Relaxed surfaces of TlAs6Si18 (P-31m)

Miller indices refer to the conventional cell with roughly a = 6.5 Å, c = 15.6 Å. A slab's termination, or an adsorbate's site, needn't be the most stable one. Unless it was free, the lattice is the bulk crystal's, which may come from another functional.

A (0001) slab (12 As, 36 Si and 2 Tl atoms), relaxed in r2SCAN:
50
Lattice="6.5421 0 0 0 11.3313 0 0 0 30.2503" pbc="T T F"
Tl 0.045 0 7.465
As 2.171 3.778 9.73
As 5.456 5.666 9.716
As 2.171 7.553 9.73
As 2.175 0 9.813
As 5.48 1.879 9.794
As 5.48 9.452 9.794
Si 4.396 0 10.822
Si 1.112 1.912 10.829
Si 4.344 3.815 10.775
Si 1.085 5.666 10.781
Si 4.344 7.516 10.775
Si 1.112 9.419 10.829
Si 4.361 3.777 13.12
Si 1.092 5.666 13.125
Si 4.361 7.554 13.12
Si 4.362 0 13.157
Si 1.096 1.89 13.162
Si 1.096 9.441 13.162
Si 6.538 3.781 13.939
Si 3.273 5.666 13.93
Si 6.538 7.55 13.939
Si 0.002 0 13.955
Si 3.28 1.893 13.953
Si 3.28 9.438 13.953
Si 6.54 0 16.321
Si 3.276 1.884 16.312
Si 6.533 3.772 16.297
Si 3.269 5.666 16.295
Si 6.533 7.559 16.297
Si 3.276 9.447 16.312
Si 2.179 0 17.125
Si 5.452 1.888 17.13
Si 2.175 3.775 17.088
Si 5.451 5.666 17.093
Si 2.175 7.556 17.088
Si 5.452 9.443 17.13
Si 2.16 3.754 19.421
Si 5.417 5.666 19.428
Si 2.16 7.578 19.421
Si 2.186 0 19.469
Si 5.469 1.851 19.475
Si 5.469 9.481 19.475
As 1.096 5.666 20.438
As 4.357 0 20.535
As 1.1 1.887 20.521
As 4.333 3.786 20.456
As 4.333 7.545 20.456
As 1.1 9.444 20.521
Tl 3.226 5.666 22.785

A (2-1-11) slab (24 As, 72 Si and 4 Tl atoms), relaxed in r2SCAN with the first 32 atoms held:
100
Lattice="11.3313 0 0 5.6657 16.1843 0 0 0 26.8389" pbc="T T F"
As 3.776 2.066 11.267
As 7.555 2.066 11.267
As 11.331 2.066 11.268
Tl 11.331 15.523 11.818
As 5.666 12.796 12.367
As 9.442 12.796 12.369
As 13.221 12.796 12.369
Si 3.778 9.265 12.753
Si 7.553 9.265 12.753
Si 11.331 9.265 12.752
Si 5.666 5.945 13.181
Si 9.443 5.944 13.181
Si 13.22 5.944 13.181
Si 7.543 11.554 13.232
Si 11.331 11.558 13.213
Si 15.12 11.554 13.232
Si 3.788 2.647 13.607
Si 7.543 2.647 13.607
Si 11.331 2.643 13.626
Si 5.666 8.256 13.658
Si 9.443 8.257 13.658
Si 13.22 8.257 13.658
Si 3.778 4.936 14.086
Si 7.553 4.936 14.086
Si 11.331 4.936 14.087
As 1.889 1.405 14.47
As 5.666 1.405 14.472
As 9.442 1.405 14.47
Tl 5.666 14.862 15.021
As 7.555 12.135 15.572
As 11.331 12.135 15.571
As 15.108 12.135 15.572
Si 5.666 8.718 7.204
Si 9.446 8.752 7.226
Si 13.217 8.752 7.226
Si 3.766 7.411 7.516
Si 7.565 7.411 7.516
Si 11.331 7.421 7.521
As 1.883 3.646 7.978
As 9.448 3.646 7.978
As 5.666 3.655 7.976
Si 3.77 5.161 7.953
Si 7.561 5.161 7.953
Si 11.331 5.167 7.956
As 7.524 13.01 8.907
As 15.139 13.01 8.907
As 11.331 13.455 9.257
Si 5.666 9.695 9.407
Si 9.454 9.825 9.406
Si 13.209 9.825 9.406
Tl 5.666 15.19 9.794
Si 3.767 6.557 9.972
Si 7.564 6.557 9.972
Si 11.331 6.566 9.971
Si 5.666 12.009 9.97
Si 9.475 12.186 9.988
Si 13.187 12.186 9.988
Si 1.884 3.354 10.422
Si 5.666 3.362 10.424
Si 9.447 3.354 10.422
Si 3.748 8.894 10.442
Si 7.584 8.894 10.442
Si 11.331 8.906 10.436
Si 5.666 5.626 10.932
Si 9.449 5.614 10.935
Si 13.213 5.614 10.935
Si 5.666 8.575 15.907
Si 9.449 8.587 15.904
Si 13.213 8.587 15.904
Si 3.748 5.307 16.397
Si 7.584 5.307 16.397
Si 11.331 5.295 16.402
Si 5.666 10.839 16.415
Si 9.447 10.847 16.417
Si 13.216 10.847 16.417
Si 1.856 2.015 16.851
Si 9.475 2.015 16.851
Si 5.666 2.191 16.868
Si 3.767 7.644 16.867
Si 7.564 7.644 16.867
Si 11.331 7.635 16.868
Tl 11.331 15.195 17.045
Si 1.877 4.376 17.433
Si 9.454 4.376 17.433
Si 5.666 4.506 17.432
As 11.331 0.746 17.582
As 3.807 1.191 17.932
As 7.524 1.191 17.932
Si 3.77 9.04 18.886
Si 7.561 9.04 18.886
Si 11.331 9.034 18.883
As 5.666 10.546 18.863
As 9.448 10.555 18.861
As 13.214 10.555 18.861
Si 3.766 6.79 19.322
Si 7.565 6.79 19.322
Si 11.331 6.78 19.318
Si 9.446 5.449 19.613
Si 13.217 5.449 19.613
Si 5.666 5.483 19.634

A (11-21) slab (24 As, 72 Si and 4 Tl atoms), relaxed in r2SCAN with the first 38 atoms held:
100
Lattice="11.3313 0 0 -5.6657 16.1843 0 0 0 27.249" pbc="T T F"
Si -3.788 13.761 11.689
Si 0 13.757 11.67
Si 3.788 13.761 11.689
Si -1.888 7.36 11.89
Si 1.888 7.36 11.89
Si 5.666 7.36 11.891
Tl 0 1.322 12.023
Si -3.778 11.469 12.156
Si 0 11.468 12.155
Si 3.778 11.469 12.156
Si 1.877 5.068 12.356
Si 5.666 5.072 12.375
Si 9.454 5.068 12.356
Si -1.889 10.901 13.386
Si 1.889 10.901 13.386
Si 5.666 10.901 13.386
As 0 4.27 13.642
As 3.776 4.27 13.641
As 7.555 4.27 13.641
As -3.776 15.22 13.608
As 0 15.22 13.607
As 3.776 15.22 13.608
Si -1.889 8.589 13.863
Si 1.889 8.589 13.863
Si 5.666 8.589 13.863
Si -1.877 14.422 14.893
Si 1.877 14.422 14.893
Si 5.666 14.418 14.874
Si 0 8.022 15.094
Si 3.778 8.021 15.093
Si 7.553 8.021 15.093
Tl 5.666 1.983 15.226
Si -1.888 12.13 15.359
Si 1.888 12.13 15.359
Si 5.666 12.13 15.358
Si 0 5.733 15.579
Si 3.788 5.729 15.56
Si 7.543 5.729 15.56
As -3.77 13.513 7.16
As 0 13.468 7.156
As 3.77 13.513 7.16
Si -1.89 8.673 7.294
Si 1.89 8.673 7.294
Si 5.666 8.695 7.3
Si 0 7.576 8.091
Si 3.781 7.582 8.092
Si 7.55 7.582 8.092
Tl 5.666 0.026 8.169
Si -1.9 12.833 8.407
Si 1.9 12.833 8.407
Si 5.666 12.881 8.397
Si -1.892 10.495 8.874
Si 1.892 10.495 8.874
Si 5.666 10.526 8.88
Si 0 5.689 9.384
Si 3.787 5.693 9.387
Si 7.545 5.693 9.387
As 1.888 4.315 10.02
As 5.666 4.311 10.035
As 9.444 4.315 10.02
Si 0 10.165 10.19
Si 3.777 10.168 10.193
Si 7.554 10.168 10.193
As -1.895 14.375 10.337
As 1.895 14.375 10.337
As 5.666 14.44 10.362
Si 0 7.816 10.636
Si 3.779 7.82 10.64
Si 7.553 7.82 10.64
Si -3.779 11.67 16.609
Si 0 11.674 16.613
Si 3.779 11.67 16.609
As 5.666 5.05 16.887
As 1.895 5.115 16.912
As 9.437 5.115 16.912
Si 0 9.325 17.059
Si 3.777 9.322 17.056
Si 7.554 9.322 17.056
As -1.888 15.175 17.229
As 1.888 15.175 17.229
As 5.666 15.179 17.214
Si -3.787 13.797 17.861
Si 0 13.801 17.865
Si 3.787 13.797 17.861
Si -1.892 8.995 18.375
Si 1.892 8.995 18.375
Si 5.666 8.964 18.369
Si -1.9 6.657 18.842
Si 1.9 6.657 18.842
Si 5.666 6.609 18.852
Tl 0 3.279 19.08
Si -3.781 11.908 19.157
Si 0 11.914 19.158
Si 3.781 11.908 19.157
Si 5.666 10.795 19.949
Si -1.89 10.817 19.955
Si 1.89 10.817 19.955
As 0 6.022 20.093
As 3.77 5.977 20.089
As 7.562 5.977 20.089

A (21-32) slab (30 As, 90 Si and 5 Tl atoms), relaxed in r2SCAN with the first 47 atoms held:
125
Lattice="17.1474 0 0 -4.992 16.5734 0 0 0 25.0823" pbc="T T F"
Si 5.833 16.39 10.646
Si 9.24 13.556 10.728
Si 4.987 7.958 10.782
Si 8.417 5.118 10.855
Si -0.836 16.114 10.905
Si 2.579 13.259 10.992
As 13.117 4.812 11.141
As 1.534 4.765 11.184
Si 7.08 12.894 11.335
Si 10.488 10.043 11.401
Si 9.665 1.62 11.544
Si 6.234 4.46 11.471
Si 0.419 12.611 11.614
Si 3.827 9.76 11.68
As 14.365 1.315 11.831
As 2.782 1.269 11.874
Si 8.328 9.395 12.023
Si 11.743 6.54 12.11
Si 7.482 0.962 12.16
Si 5.921 14.695 12.233
Si 1.667 9.098 12.287
Si 5.075 6.264 12.369
Tl -1.248 6.08 12.541
As 10.621 14.389 12.52
As -0.962 14.345 12.562
Si 9.577 5.897 12.713
Si 12.984 3.063 12.796
Si 3.739 14.038 12.849
Si 7.169 11.198 12.922
Si 2.908 5.62 12.972
Si 6.323 2.766 13.06
As 11.869 10.892 13.208
As 0.286 10.846 13.251
Si 10.824 2.4 13.402
Si 4.986 10.54 13.538
Si 9.24 16.123 13.468
Si 8.417 7.7 13.611
Si 4.163 2.117 13.681
Si 2.579 15.84 13.748
As 1.534 7.349 13.941
As 13.117 7.395 13.898
Si 7.08 15.475 14.09
Si 6.234 7.043 14.227
Si 10.495 12.62 14.178
Si 9.665 4.202 14.301
Si 3.827 12.344 14.437
Si 0.419 15.178 14.354
Si 7.204 5.354 7.26
Si 4.125 1.011 7.438
As 2.464 4.846 7.362
As 11.499 5.907 7.613
Si 9.824 1.499 7.991
Si 8.019 3.056 7.996
Si 4.795 5.49 8.039
Si 3.205 9.897 8.028
Si 9.657 10.106 8.035
Si 0.49 13.991 7.984
As 12.229 2.123 8.145
Si 6.454 14.248 8.077
As 2.189 2.454 8.168
Si 6.015 1.912 8.698
Si 10.27 7.656 8.722
As -1.448 15.49 8.683
Si 4.614 15.753 8.727
Si 3.85 7.572 8.832
Si 7.543 10.41 8.932
As 8.716 15.105 8.885
Si 8.154 6.648 9.114
Si 1.239 10.106 9.191
Si 11.573 4.225 9.258
Si 6.034 12.215 9.345
Si 2.355 14.941 9.349
Tl -4.345 16.467 9.29
Si 1.967 6.358 9.445
As -0.272 11.991 9.379
Si 5.036 3.807 9.672
As 10.656 11.732 9.722
Si 9.511 3.312 9.947
Si 12.883 0.547 9.985
Si 3.787 11.375 9.962
Si 7.126 8.5 10.141
Si 6.323 0.243 10.319
Si 2.949 3.054 10.312
As 0.378 8.205 10.341
As 11.789 8.284 10.48
Tl 13.818 10.938 10.491
Tl 0.833 1.223 14.591
As 2.862 3.877 14.603
As 14.274 3.955 14.741
Si 11.702 9.106 14.77
Si 8.328 11.918 14.763
Si 7.525 3.661 14.942
Si 10.864 0.786 15.12
Si 5.14 8.849 15.136
Si 1.768 11.613 15.098
As 3.995 0.429 15.361
Si 9.615 8.353 15.41
Si 12.685 5.802 15.637
As 14.923 0.169 15.703
Si 7.305 13.792 15.733
Si 3.625 16.519 15.737
Si 3.079 7.935 15.824
Tl -3.143 12.266 15.792
Si 13.413 2.054 15.892
Si 6.497 5.512 15.969
Si 7.108 1.751 16.151
As 0.943 13.629 16.197
Si 10.802 4.588 16.251
Si 4.382 4.504 16.36
Si 8.637 10.248 16.384
Si 5.046 12.981 16.355
As 11.107 13.244 16.4
As 12.463 9.707 16.914
As 2.423 10.037 16.937
Si 4.995 2.054 17.047
Si 9.857 6.67 17.043
Si 3.205 14.486 17.005
Si 11.446 2.263 17.054
Si 6.632 9.104 17.087
Si 4.827 10.662 17.091
Si 9.169 14.743 17.099
As 3.152 6.254 17.47
Si 10.526 11.149 17.644
As 12.187 7.314 17.72
Si 7.447 6.806 17.823
